Relaxed structures: LiRaFeF6

Films of LiRaFeF6 with (11-20) faces were cut to different thicknesses. Each has the bulk's composition, and bare surfaces. The in-plane lattice was held at the bulk's, and all atoms relaxed.

LiRaFeF6 (P312), spin-polarized, relaxed in PBEsol:
{"group": "P312", "cell": {"a": 5.3, "c": 5.636}, "sites": [["F", "6l", 0.3463, 0.0619, 0.1997], ["Fe", "1e", "2/3", "1/3", 0], ["Li", "1a", 0, 0, 0], ["Ra", "1d", "1/3", "2/3", 0.5]]}

The (11-20) surface of LiRaFeF6 (P312), 5.3 Å film, spin-polarized, relaxed in HSE06:
18
Lattice="5.6932 0 0 0 9.2331 0 0 0 17.8138" pbc="T T F"
F 1.299 8.525 6.543
F 4.784 6.358 7.602
Li 0.246 4.81 7.839
F 1.579 6.097 7.759
Ra 2.555 1.367 7.899
F 0.384 2.942 7.92
F 5.057 0.037 8.039
Fe 0.436 7.664 7.96
F 3.826 3.749 8.676
F 1.867 8.365 9.138
F 0.636 4.654 9.775
Fe 5.257 3.047 9.854
Ra 3.139 5.983 9.915
F 5.31 7.559 9.894
Li 5.447 0.193 9.975
F 4.114 1.481 10.055
F 0.909 1.742 10.212
F 4.394 3.908 11.271

The (11-20) surface of LiRaFeF6 (P312), 5.3 Å film, spin-polarized, relaxed in PBEsol:
18
Lattice="5.6354 0 0 0 9.179 0 0 0 17.8138" pbc="T T F"
F 1.315 8.486 6.564
F 4.7 6.323 7.607
F 1.57 6.053 7.732
Li 0.211 4.773 7.833
Ra 2.531 1.35 7.93
F 0.399 2.915 7.914
F 5.006 0.063 8.041
Fe 0.428 7.618 7.965
F 3.785 3.725 8.636
F 1.851 8.315 9.178
Fe 5.208 3.028 9.849
F 0.629 4.652 9.772
Ra 3.104 5.939 9.883
F 5.237 7.504 9.9
Li 5.424 0.184 9.981
F 4.066 1.463 10.081
F 0.935 1.734 10.207
F 4.32 3.896 11.25

The (11-20) surface of LiRaFeF6 (P312), 5.3 Å film, spin-polarized, relaxed in r2SCAN:
18
Lattice="5.6937 0 0 0 9.1631 0 0 0 17.8138" pbc="T T F"
F 1.312 8.444 6.542
F 4.756 6.321 7.612
Li 0.198 4.771 7.838
F 1.572 6.029 7.752
Ra 2.565 1.364 7.885
F 0.364 2.909 7.916
F 5.092 0.066 8.047
Fe 0.44 7.6 7.967
F 3.816 3.731 8.664
F 1.877 8.312 9.149
Fe 5.254 3.018 9.847
F 0.602 4.647 9.767
Ra 3.128 5.945 9.929
F 5.33 7.491 9.898
Li 5.496 0.189 9.976
F 4.122 1.448 10.062
F 0.938 1.74 10.201
F 4.381 3.862 11.271

The (11-20) surface of LiRaFeF6 (P312), 8.0 Å film, spin-polarized, relaxed in HSE06:
27
Lattice="5.6932 0 0 0 9.2331 0 0 0 20.4641" pbc="T T F"
F 1.138 3.292 6.602
F 1.071 8.834 6.601
Ra 2.732 1.639 7.482
F 1.506 6.264 7.499
Li 0.479 4.607 7.593
Fe 0.276 7.66 7.793
F 4.73 6.265 8.074
F 4.629 8.95 8.252
F 4.601 3.202 8.646
F 1.171 4.271 9.352
F 1.152 8.065 9.418
F 1.123 1.567 9.602
Li 0 0.13 10.232
Fe 0 3.026 10.232
Ra 2.847 6.11 10.232
F 4.571 1.567 10.863
F 4.541 8.065 11.046
F 4.522 4.271 11.112
F 1.092 3.202 11.818
F 1.064 8.95 12.213
F 0.963 6.265 12.39
Fe 5.418 7.66 12.671
Li 5.214 4.607 12.871
Ra 2.962 1.639 12.982
F 4.187 6.264 12.965
F 4.556 3.292 13.862
F 4.622 8.834 13.863

The (11-20) surface of LiRaFeF6 (P312), 8.0 Å film, spin-polarized, relaxed in PBEsol:
27
Lattice="5.6354 0 0 0 9.179 0 0 0 20.4641" pbc="T T F"
F 1.092 8.781 6.607
F 1.233 3.26 6.664
Ra 2.736 1.604 7.62
Li 0.462 4.546 7.635
F 1.577 6.22 7.584
Fe 0.322 7.608 7.81
F 4.726 6.201 8.101
F 4.614 8.889 8.309
F 4.656 3.226 8.567
F 1.241 4.222 9.391
F 1.21 8.082 9.42
F 1.199 1.565 9.76
Li 0 0.131 10.232
Fe 0 3.029 10.232
Ra 2.818 6.118 10.232
F 4.436 1.565 10.704
F 4.425 8.082 11.044
F 4.394 4.222 11.073
F 0.98 3.226 11.897
F 1.021 8.889 12.156
F 0.91 6.201 12.363
Fe 5.313 7.608 12.654
Ra 2.9 1.604 12.844
Li 5.174 4.546 12.829
F 4.059 6.22 12.88
F 4.403 3.26 13.801
F 4.544 8.781 13.857

The (11-20) surface of LiRaFeF6 (P312), 8.0 Å film, spin-polarized, relaxed in r2SCAN:
27
Lattice="5.6937 0 0 0 9.1631 0 0 0 20.4641" pbc="T T F"
F 1.053 8.78 6.612
F 1.162 3.241 6.656
Ra 2.757 1.616 7.597
Li 0.438 4.542 7.63
F 1.554 6.21 7.552
Fe 0.303 7.593 7.812
F 4.771 6.18 8.108
F 4.648 8.86 8.332
F 4.675 3.251 8.598
F 1.234 4.206 9.359
F 1.201 8.06 9.413
F 1.184 1.56 9.745
Li 0 0.127 10.232
Fe 0 3.026 10.232
Ra 2.847 6.091 10.232
F 4.509 1.56 10.719
F 4.46 4.206 11.105
F 4.492 8.06 11.051
F 1.019 3.251 11.866
F 1.046 8.86 12.132
F 0.923 6.18 12.357
Fe 5.391 7.593 12.652
Li 5.255 4.542 12.834
Ra 2.937 1.616 12.867
F 4.14 6.21 12.912
F 4.531 3.241 13.809
F 4.64 8.78 13.852

The (11-20) surface of LiRaFeF6 (P312), 10.6 Å film, spin-polarized, relaxed in HSE06:
36
Lattice="5.6932 0 0 0 9.2331 0 0 0 23.1145" pbc="T T F"
F 0.823 8.868 6.437
F 1.115 3.201 6.836
F 1.587 6.273 7.449
Li 0.457 4.634 7.625
F 4.798 6.167 7.697
Fe 0.29 7.64 7.676
Ra 2.631 1.498 7.763
F 4.556 8.685 8.454
F 4.175 3.434 8.887
F 1.349 8.245 9.127
F 0.704 1.665 9.52
F 0.876 4.405 9.508
Ra 3.013 6.104 9.863
Li 5.617 0.042 10.263
Fe 5.411 3.093 10.359
F 4.274 1.623 10.939
F 4.844 7.685 11.174
F 4.482 4.454 11.357
F 1.211 9.071 11.758
F 0.85 3.069 11.941
F 1.419 6.24 12.176
Fe 0.283 7.709 12.755
Li 0.076 4.659 12.852
Ra 2.68 1.487 13.251
F 4.989 6.281 13.594
F 4.817 9.021 13.607
F 4.344 3.628 13.987
F 1.518 8.05 14.228
F 1.137 4.069 14.66
F 0.895 1.551 15.417
Fe 5.403 3.023 15.439
Ra 3.062 6.115 15.352
Li 5.236 0.017 15.489
F 4.106 1.656 15.666
F 4.578 7.817 16.279
F 4.87 4.252 16.678

The (11-20) surface of LiRaFeF6 (P312), 10.6 Å film, spin-polarized, relaxed in PBEsol:
36
Lattice="5.6354 0 0 0 9.179 0 0 0 23.1145" pbc="T T F"
F 0.799 8.841 6.466
F 1.129 3.142 6.906
F 1.595 6.227 7.465
Li 0.451 4.6 7.64
F 4.74 6.116 7.681
Fe 0.291 7.59 7.689
Ra 2.611 1.453 7.863
F 4.488 8.592 8.521
F 4.042 3.476 8.926
F 1.375 8.228 9.12
F 0.631 1.664 9.505
F 0.817 4.421 9.539
Ra 3.001 6.069 9.845
Li 5.546 0.033 10.267
Fe 5.301 3.089 10.378
F 4.145 1.608 10.919
F 4.82 7.613 11.168
F 4.382 4.435 11.414
F 1.253 9.024 11.701
F 0.815 3.023 11.947
F 1.49 6.198 12.195
Fe 0.335 7.679 12.736
Li 0.089 4.623 12.847
Ra 2.634 1.48 13.269
F 5.005 6.253 13.61
F 4.819 9.011 13.576
F 4.26 3.639 13.994
F 1.594 8.066 14.189
F 1.148 4.003 14.594
Ra 3.025 6.043 15.251
F 0.896 1.527 15.434
Fe 5.344 3 15.425
Li 5.185 0.011 15.475
F 4.041 1.638 15.649
F 4.506 7.732 16.209
F 4.836 4.252 16.648

The (11-20) surface of LiRaFeF6 (P312), 10.6 Å film, spin-polarized, relaxed in r2SCAN:
36
Lattice="5.6937 0 0 0 9.1631 0 0 0 23.1145" pbc="T T F"
F 0.771 8.829 6.467
F 1.107 3.147 6.915
F 1.59 6.219 7.454
Li 0.449 4.608 7.639
F 4.788 6.097 7.67
Fe 0.278 7.572 7.693
Ra 2.643 1.451 7.846
F 4.535 8.565 8.537
F 4.091 3.476 8.935
F 1.367 8.214 9.115
F 0.63 1.663 9.503
F 0.807 4.422 9.537
Ra 3.025 6.059 9.856
Li 5.606 0.031 10.259
Fe 5.358 3.083 10.373
F 4.204 1.598 10.906
F 4.881 7.599 11.177
F 4.441 4.416 11.425
F 1.252 8.998 11.69
F 0.813 3.017 11.937
F 1.49 6.18 12.208
Fe 0.336 7.664 12.741
Li 0.087 4.613 12.856
Ra 2.668 1.478 13.258
F 5.063 6.244 13.612
F 4.887 9.003 13.578
F 4.327 3.633 13.999
F 1.602 8.058 14.179
F 1.159 3.983 14.578
Ra 3.051 6.033 15.268
F 0.906 1.516 15.445
Fe 5.415 2.99 15.421
Li 5.245 0.027 15.476
F 4.104 1.637 15.66
F 4.587 7.728 16.199
F 4.922 4.247 16.647
